Relaxed surfaces of CsAl3Sb2Te2 (C2/c)

Miller indices refer to the conventional cell with roughly a = 12.2 Å, b = 12.2 Å, c = 29.6 Å, beta = 95.9°. A slab's termination, or an adsorbate's site, needn't be the most stable one. Unless it was free, the lattice is the bulk crystal's, which may come from another functional.

A (001) slab (24 Al, 8 Cs, 16 Sb and 16 Te atoms), relaxed in r2SCAN+rVV10:
64
Lattice="8.5627 0 0 -0.0099 8.5627 0 0 0 43.5099" pbc="T T F"
Te 3.2 8.561 8.157
Te 7.481 8.561 8.156
Cs 3.205 4.279 8.653
Cs 7.486 4.278 8.659
Al 1.069 0.091 9.725
Al 5.341 8.468 9.725
Sb 1.073 2.33 11.075
Sb 5.337 6.229 11.074
Te 5.358 2.167 11.168
Te 1.052 6.392 11.168
Al 3.139 2.125 12.703
Al 7.576 2.125 12.712
Al 3.271 6.434 12.702
Al 7.396 6.434 12.711
Sb 3.205 4.279 14.248
Sb 7.486 4.28 14.262
Sb 3.2 8.561 14.265
Sb 7.481 8.561 14.277
Al 1.081 0.071 15.825
Al 1.077 4.189 15.814
Al 5.333 4.37 15.814
Al 5.328 8.488 15.825
Te 5.396 2.15 17.357
Te 1.013 6.41 17.357
Sb 0.84 2.133 17.456
Sb 5.569 6.425 17.456
Al 3.112 2.14 18.726
Al 3.298 6.42 18.726
Cs 7.49 -0.001 20.018
Cs 7.487 4.28 20.016
Te 3.205 4.28 20.312
Te 3.2 8.561 20.31
Te 7.49 2.141 23.2
Te 7.485 6.422 23.198
Cs 3.209 2.14 23.492
Cs 3.202 6.422 23.494
Al 7.588 -0.001 24.784
Al 7.392 4.282 24.784
Sb 1.296 0.006 26.054
Sb 5.12 4.276 26.053
Te 1.113 4.292 26.152
Te 5.293 8.552 26.152
Al 1.055 2.068 27.685
Al 5.361 2.214 27.685
Al 5.357 6.332 27.696
Al 1.05 6.513 27.696
Sb 3.208 2.141 29.232
Sb 7.49 2.141 29.245
Sb 3.203 6.422 29.248
Sb 7.485 6.422 29.261
Al 3.123 0.014 30.798
Al 7.561 0.014 30.807
Al 3.293 4.268 30.799
Al 7.418 4.268 30.807
Te 1.075 4.31 32.342
Te 5.331 8.535 32.342
Sb 5.353 4.473 32.435
Sb 1.054 8.372 32.435
Al 1.068 2.048 33.785
Al 5.348 2.234 33.785
Cs 3.204 6.424 34.851
Cs 7.485 6.423 34.857
Te 3.208 2.141 35.354
Te 7.49 2.14 35.352

A (001) slab (48 Al, 16 Cs, 32 Sb and 32 Te atoms), relaxed in r2SCAN+rVV10 with the first 64 atoms held:
128
Lattice="8.5627 0 0 -0.0099 8.5627 0 0 0 73.5457" pbc="T T F"
Te 7.491 2.14 23.208
Te 7.486 6.421 23.208
Cs 3.209 2.139 23.488
Cs 3.2 6.42 23.491
Al 7.584 0 24.798
Al 7.396 4.281 24.798
Sb 1.298 0.006 26.065
Sb 5.118 4.275 26.064
Te 1.126 4.289 26.164
Te 5.28 8.553 26.163
Al 1.057 2.067 27.703
Al 5.36 2.214 27.701
Al 5.355 6.331 27.708
Al 1.052 6.512 27.709
Sb 3.209 2.14 29.255
Sb 7.489 2.14 29.264
Sb 3.204 6.421 29.264
Sb 7.485 6.421 29.273
Al 3.12 0.01 30.819
Al 7.565 0.01 30.825
Al 3.296 4.27 30.82
Al 7.413 4.27 30.827
Te 1.074 4.342 32.364
Te 5.333 8.501 32.363
Sb 5.352 4.509 32.464
Sb 1.054 8.334 32.462
Al 1.067 2.048 33.729
Al 5.349 2.231 33.729
Cs 3.204 6.425 35.036
Cs 7.485 6.421 35.039
Te 3.208 2.139 35.32
Te 7.49 2.139 35.32
Te 1.063 6.424 38.226
Te 5.344 6.423 38.226
Cs 1.067 2.142 38.506
Cs 5.348 2.137 38.509
Al 3.204 6.331 39.816
Al 7.485 6.514 39.816
Sb 7.499 0.229 41.083
Sb 3.201 4.053 41.082
Te 3.22 0.062 41.182
Te 7.479 4.221 41.181
Al 1.14 4.293 42.719
Al 5.256 4.293 42.726
Al 0.987 8.553 42.72
Al 5.433 8.552 42.727
Sb 1.068 2.142 44.273
Sb 5.349 2.142 44.282
Sb 1.063 6.422 44.282
Sb 5.344 6.422 44.291
Al 7.501 2.051 45.837
Al 3.198 2.232 45.838
Al 3.193 6.349 45.845
Al 7.496 6.496 45.843
Te 3.272 0.009 47.382
Te 7.426 4.273 47.381
Sb 3.435 4.288 47.482
Sb 7.254 8.557 47.48
Al 0.979 0 48.747
Al 1.157 4.282 48.747
Cs 5.353 2.142 50.054
Cs 5.344 6.423 50.057
Te 1.067 2.141 50.338
Te 1.062 6.422 50.338
Te 3.2 8.561 8.157
Te 7.481 8.561 8.156
Cs 3.205 4.279 8.653
Cs 7.486 4.278 8.659
Al 1.069 0.091 9.725
Al 5.341 8.468 9.725
Sb 1.073 2.33 11.075
Sb 5.337 6.229 11.074
Te 5.358 2.167 11.168
Te 1.052 6.392 11.168
Al 3.139 2.125 12.703
Al 7.576 2.125 12.712
Al 3.271 6.434 12.702
Al 7.396 6.434 12.711
Sb 3.205 4.279 14.248
Sb 7.486 4.28 14.262
Sb 3.2 8.561 14.265
Sb 7.481 8.561 14.277
Al 1.081 0.071 15.825
Al 1.077 4.189 15.814
Al 5.333 4.37 15.814
Al 5.328 8.488 15.825
Te 5.396 2.15 17.357
Te 1.013 6.41 17.357
Sb 0.84 2.133 17.456
Sb 5.569 6.425 17.456
Al 3.112 2.14 18.726
Al 3.298 6.42 18.726
Cs 7.49 -0.001 20.018
Cs 7.487 4.28 20.016
Te 3.205 4.28 20.312
Te 3.2 8.561 20.31
Te 5.353 0.002 53.236
Te 5.348 4.283 53.233
Cs 1.073 0.001 53.527
Cs 1.066 4.282 53.53
Al 5.255 2.143 54.82
Al 5.441 6.423 54.82
Sb 2.984 2.137 56.089
Sb 7.713 6.429 56.089
Te 7.539 2.153 56.188
Te 3.157 6.413 56.188
Al 3.225 0.075 57.721
Al 3.22 4.192 57.732
Al 7.476 4.374 57.732
Al 7.471 8.492 57.721
Sb 1.072 0.002 59.268
Sb 5.353 0.002 59.281
Sb 1.067 4.283 59.284
Sb 5.348 4.283 59.297
Al 1.157 2.129 60.835
Al 5.282 2.129 60.843
Al 0.976 6.437 60.834
Al 5.414 6.438 60.843
Te 7.501 2.171 62.378
Te 3.195 6.396 62.378
Sb 3.216 2.334 62.471
Sb 7.48 6.233 62.471
Al 3.212 0.095 63.821
Al 7.484 8.472 63.821
Cs 1.067 4.285 64.887
Cs 5.348 4.284 64.893
Te 1.072 0.002 65.389
Te 5.353 0.001 65.388
